Relaxed point defects in KSr2Y2AsGe2O12 (Ibca)

Each is one defect in a periodic cell, named by the atoms that it adds and removes. Nearby atoms may have rearranged, and its site needn't be the most stable one. Unless it was free, the lattice is the bulk crystal's, which may come from another functional.

Ga in place of one Ge atom (As4GaGe7K4O48Sr8Y8, charge +1), loosely relaxed in r2SCAN:
80
Lattice="-6.5625 -6.5391 6.6394 -6.5625 -6.5391 -6.6394 6.5625 -6.5391 6.6394" pbc="T T T"
O -5.365 -9.053 -3.82
Y -3.305 -9.809 -3.296
Sr -5.002 -6.563 -3.28
O -2.767 -7.693 -2.657
K -6.546 -9.841 -1.582
O -3.904 -10.382 -1.227
O -2.69 -3.835 -1.237
O -4.475 -6.09 -0.691
O -0.688 -8.539 -0.62
Sr -9.837 -11.584 0.002
Ge -3.281 -11.5 0.002
Sr -3.283 -8.261 0.001
Ge -3.283 -4.961 0.012
O -7.252 -11.099 0.632
O -5.879 -8.541 0.624
O -11.073 -13.567 0.687
O -4.467 -12.66 0.697
O -2.088 -6.094 0.703
O 0.664 -4.492 0.702
O -0.777 -2.03 0.671
O -2.66 -10.381 1.231
K -0.016 -9.842 1.585
Ge -6.564 -9.816 1.675
Ge -0.045 -3.249 1.757
O 0.721 -7.208 2.04
O -7.192 -13.707 2.125
O -0.618 -12.537 2.18
O -5.898 -5.898 2.172
O -9.35 -11.963 2.632
O -7.825 -9.1 2.731
O -3.798 -7.693 2.658
O -2.786 -14.28 2.787
O -5.319 -10.507 2.758
O -1.276 -3.971 2.861
As -8.251 -13.103 3.298
Sr -4.993 -13.021 3.297
Y -3.26 -9.807 3.298
As -4.877 -6.563 3.343
Sr -1.564 -6.559 3.279
As 1.692 -6.565 3.277
As -1.691 -13.101 3.361
Y -9.771 -9.879 3.378
O 1.274 -10.516 3.787
O -1.197 -9.054 3.824
O -5.311 -15.631 3.91
O -2.735 -11.898 3.948
O 2.785 -7.744 3.854
O -3.78 -5.425 4.014
O -7.231 -12.435 4.47
O -5.936 -7.171 4.515
O 0.617 -6.002 4.458
O -0.717 -13.743 4.596
Ge 0.041 -9.789 4.889
Ge -6.567 -16.353 4.967
K -6.535 -9.798 5.031
O -3.874 -9.216 5.367
O -4.534 -13.203 5.791
O -2.865 -15.864 5.938
O -0.67 -11.03 5.944
O 4.465 -6.123 5.946
O -5.877 -17.637 6.007
O 0.78 -8.572 5.973
O -2.048 -7.032 5.953
Ga -3.284 -14.161 6.631
Y -6.579 -13.024 6.598
Sr -3.28 -11.214 6.639
Ge -3.281 -8.141 6.64
Y 0.032 -6.568 6.623
Y 0.015 -13.027 6.682
Sr 3.285 -8.25 6.654
Y 6.533 -6.566 6.655
O -3.707 -15.867 7.286
O -2.033 -13.212 7.482
O 2.689 -10.375 7.9
O -2.691 -9.216 7.915
K -0.026 -9.798 8.254
O -3.826 -11.901 9.332
Y 3.208 -9.872 9.93
Sr -1.572 -13.027 9.982
O -1.247 -10.509 10.524

Ga in place of one Ge atom (As4GaGe7K4O48Sr8Y8, charge +3), loosely relaxed in r2SCAN:
80
Lattice="-6.5625 -6.5391 6.6394 -6.5625 -6.5391 -6.6394 6.5625 -6.5391 6.6394" pbc="T T T"
O -5.363 -9.05 -3.841
Y -3.299 -9.801 -3.309
Sr -4.999 -6.557 -3.272
Y -3.224 -3.35 -3.24
O -2.757 -7.698 -2.66
K -6.529 -9.848 -1.61
O -3.875 -10.377 -1.235
O -2.685 -3.823 -1.233
O -4.477 -6.074 -0.695
O -0.699 -8.549 -0.585
Sr -9.835 -11.612 0.002
Ge -3.281 -11.506 0.002
Sr -3.282 -8.24 0.002
Ge -3.283 -4.953 0.011
Y -0.024 -0.029 0.024
O -7.278 -11.085 0.585
O -5.871 -8.552 0.589
O -0.78 -2.049 0.649
O -11.075 -13.586 0.694
O -4.479 -12.648 0.693
O -2.087 -6.077 0.709
O -2.686 -10.377 1.239
Ge -6.577 -9.814 1.625
K -0.033 -9.848 1.614
Ge -0.043 -3.251 1.745
O 0.725 -7.2 2.029
O -7.188 -13.693 2.117
O -0.619 -12.553 2.179
O -5.904 -5.902 2.171
O -9.345 -11.956 2.633
O -5.344 -10.508 2.721
O -7.83 -9.104 2.689
O -3.809 -7.699 2.663
O -2.782 -14.288 2.789
O -1.262 -3.978 2.845
As -8.249 -13.099 3.297
Sr -4.987 -13.03 3.296
Y -3.264 -9.801 3.31
As -4.879 -6.56 3.345
Sr -1.567 -6.56 3.278
As 1.695 -6.566 3.272
Y -3.341 -3.344 3.266
As -1.693 -13.105 3.368
O 1.26 -10.521 3.803
O -1.2 -9.054 3.845
O -5.306 -15.634 3.949
O -2.732 -11.893 3.95
O 2.784 -7.749 3.852
O -3.783 -5.418 4.013
O -7.225 -12.44 4.471
O -5.941 -7.155 4.524
O 0.619 -6.015 4.459
O -0.717 -13.738 4.606
Ge 0.04 -9.792 4.902
Ge -6.556 -16.347 5.015
K -6.539 -9.792 5.006
O -3.881 -9.226 5.368
O -4.544 -13.212 5.789
O -2.047 -7.052 5.946
O -2.9 -15.868 5.961
O -0.681 -11.017 5.964
O 0.782 -8.587 5.99
O 4.477 -6.111 5.952
O -5.851 -17.62 6.051
Ga -3.29 -14.134 6.642
Y -6.591 -13.024 6.594
Sr -3.271 -11.219 6.635
Sr 3.279 -8.238 6.65
Ge -3.282 -8.149 6.64
Y 0.026 -6.574 6.615
Y 0.023 -13.025 6.683
O -3.68 -15.876 7.269
O -5.881 -11.014 7.32
O -2.024 -13.224 7.49
O 2.684 -10.363 7.895
O -2.684 -9.226 7.912
K -0.021 -9.794 8.269
O -3.828 -11.893 9.33
Sr -1.576 -13.029 9.987
O -1.223 -10.504 10.558

Ga in place of one Ge atom (As4GaGe7K4O48Sr8Y8, atomic moments summing to 0.8 μB), loosely relaxed in r2SCAN:
80
Lattice="-6.5625 -6.5391 6.6394 -6.5625 -6.5391 -6.6394 6.5625 -6.5391 6.6394" pbc="T T T"
O -5.332 -9.067 -3.868
Sr -4.977 -6.55 -3.319
Y -3.31 -3.298 -3.286
O -2.747 -7.703 -2.67
K -6.565 -9.815 -1.637
O -9.278 -9.299 -1.288
O -3.872 -10.377 -1.25
O -2.671 -3.842 -1.231
O -4.478 -6.113 -0.7
O -0.715 -8.565 -0.617
Ge -3.284 -11.499 -0.003
Sr -9.845 -11.363 -0.004
Sr -3.284 -8.254 -0.006
Ge -3.282 -4.971 -0.001
O -7.282 -11.061 0.606
O -5.85 -8.566 0.609
O -0.721 -2.024 0.627
O -11.051 -13.515 0.679
O -4.484 -12.648 0.68
O -2.084 -6.115 0.693
O -2.695 -10.377 1.244
K 0.001 -9.816 1.627
Ge -6.559 -9.816 1.657
Ge 0.006 -3.264 1.689
O -7.171 -13.691 2.145
O -0.611 -12.486 2.124
O 0.629 -7.158 2.136
O -5.936 -5.931 2.126
O -2.753 -14.238 2.66
O -9.315 -11.938 2.672
O -7.812 -9.1 2.732
O -3.818 -7.702 2.662
O -5.344 -10.531 2.759
O -1.221 -4.014 2.759
As -8.232 -13.085 3.322
As -1.67 -13.085 3.304
Y -3.276 -9.807 3.323
As -4.897 -6.546 3.31
Sr -1.591 -6.544 3.311
As 1.668 -6.546 3.327
Y -3.255 -3.296 3.284
Y 3.272 -3.269 3.31
Sr -4.967 -13.08 3.363
O -5.318 -15.636 3.895
O -2.736 -11.918 3.942
O 1.218 -10.554 3.87
O -1.232 -9.067 3.858
O 2.75 -7.7 3.973
O -3.815 -5.398 3.962
O -0.63 -13.696 4.495
O -7.193 -12.469 4.506
O -5.958 -7.153 4.486
O 0.607 -5.948 4.506
Ge -0.009 -9.805 4.94
Ge -6.568 -16.353 4.971
K -6.569 -9.816 5.014
O -3.881 -9.234 5.385
O -4.518 -13.417 5.883
O -5.846 -17.597 6.025
O -0.725 -11.043 5.997
O 0.719 -8.564 6.002
O -2.079 -6.977 5.954
O 4.479 -6.108 5.952
Ga -3.279 -14.603 6.631
Y -6.535 -13.071 6.636
Y -0.025 -13.071 6.632
Sr -3.283 -11.373 6.634
Sr 3.281 -8.256 6.636
Ge -3.284 -8.123 6.636
Y -6.567 -6.552 6.626
Y -0.002 -6.553 6.643
O -5.841 -11.043 7.272
O -2.044 -13.416 7.387
O -3.84 -15.833 7.923
O 2.669 -10.381 7.868
O -2.686 -9.235 7.885
K 0.002 -9.817 8.256
O -3.828 -11.919 9.329
Sr -1.598 -13.081 9.908
O -1.223 -10.531 10.512

Ga in place of one Ge atom (As4GaGe7K4O48Sr8Y8, charge +2, atomic moments summing to 0.8 μB), relaxed in r2SCAN:
80
Lattice="-6.5625 -6.5391 6.6394 -6.5625 -6.5391 -6.6394 6.5625 -6.5391 6.6394" pbc="T T T"
O -5.365 -9.051 -3.831
Y -3.318 -9.795 -3.316
Sr -5.002 -6.564 -3.277
Y -3.229 -3.35 -3.237
O -2.76 -7.696 -2.661
K -6.531 -9.846 -1.605
O -3.874 -10.38 -1.238
O -2.681 -3.83 -1.233
O -4.472 -6.084 -0.697
O -0.693 -8.542 -0.594
Sr -9.835 -11.603 0.007
Ge -3.281 -11.504 0.002
Sr -3.282 -8.25 0.002
Ge -3.281 -4.96 0.01
Y -0.027 -0.035 0.024
O -7.271 -11.092 0.597
O -5.873 -8.545 0.597
O -11.073 -13.577 0.693
O -4.475 -12.652 0.695
O -2.088 -6.086 0.708
O 0.676 -4.486 0.694
O -0.777 -2.039 0.663
O -2.688 -10.38 1.242
Ge -6.576 -9.812 1.63
K -0.03 -9.847 1.608
Ge -0.041 -3.252 1.75
O 0.723 -7.204 2.04
O -7.187 -13.698 2.122
O -0.624 -12.543 2.18
O -5.903 -5.899 2.171
O -9.346 -11.957 2.634
O -5.339 -10.499 2.733
O -7.828 -9.109 2.703
O -3.805 -7.696 2.664
O -2.79 -14.284 2.788
O -1.269 -3.978 2.85
As -8.249 -13.099 3.298
Sr -4.991 -13.026 3.297
Y -3.245 -9.795 3.319
As -4.879 -6.56 3.344
Sr -1.563 -6.563 3.281
As 1.698 -6.564 3.276
Y -3.335 -3.347 3.263
As -1.698 -13.102 3.365
O 1.267 -10.521 3.796
O -1.199 -9.054 3.836
O -5.308 -15.639 3.935
O -2.741 -11.896 3.949
O 2.789 -7.746 3.854
O -3.783 -5.42 4.013
O -7.225 -12.438 4.472
O -5.942 -7.161 4.519
O 0.625 -6.002 4.46
O -0.724 -13.743 4.601
Ge 0.04 -9.791 4.898
Ge -6.557 -16.347 5.009
K -6.537 -9.795 5.026
O -3.885 -9.222 5.371
O -4.54 -13.211 5.788
O -2.894 -15.87 5.948
O -2.05 -7.042 5.948
O 4.474 -6.115 5.949
O -5.861 -17.629 6.039
O -0.678 -11.026 5.954
O 0.782 -8.577 5.979
Ga -3.281 -14.144 6.63
Y -6.583 -13.018 6.603
Sr -3.279 -11.216 6.639
Sr 3.283 -8.244 6.649
Ge -3.282 -8.146 6.64
Y 0.027 -6.576 6.616
Y 0.021 -13.02 6.678
O -3.695 -15.869 7.274
O -2.026 -13.221 7.487
O 2.682 -10.37 7.892
O -2.68 -9.222 7.91
K -0.023 -9.795 8.256
O -3.821 -11.897 9.33
Sr -1.573 -13.031 9.981
O -1.228 -10.499 10.546
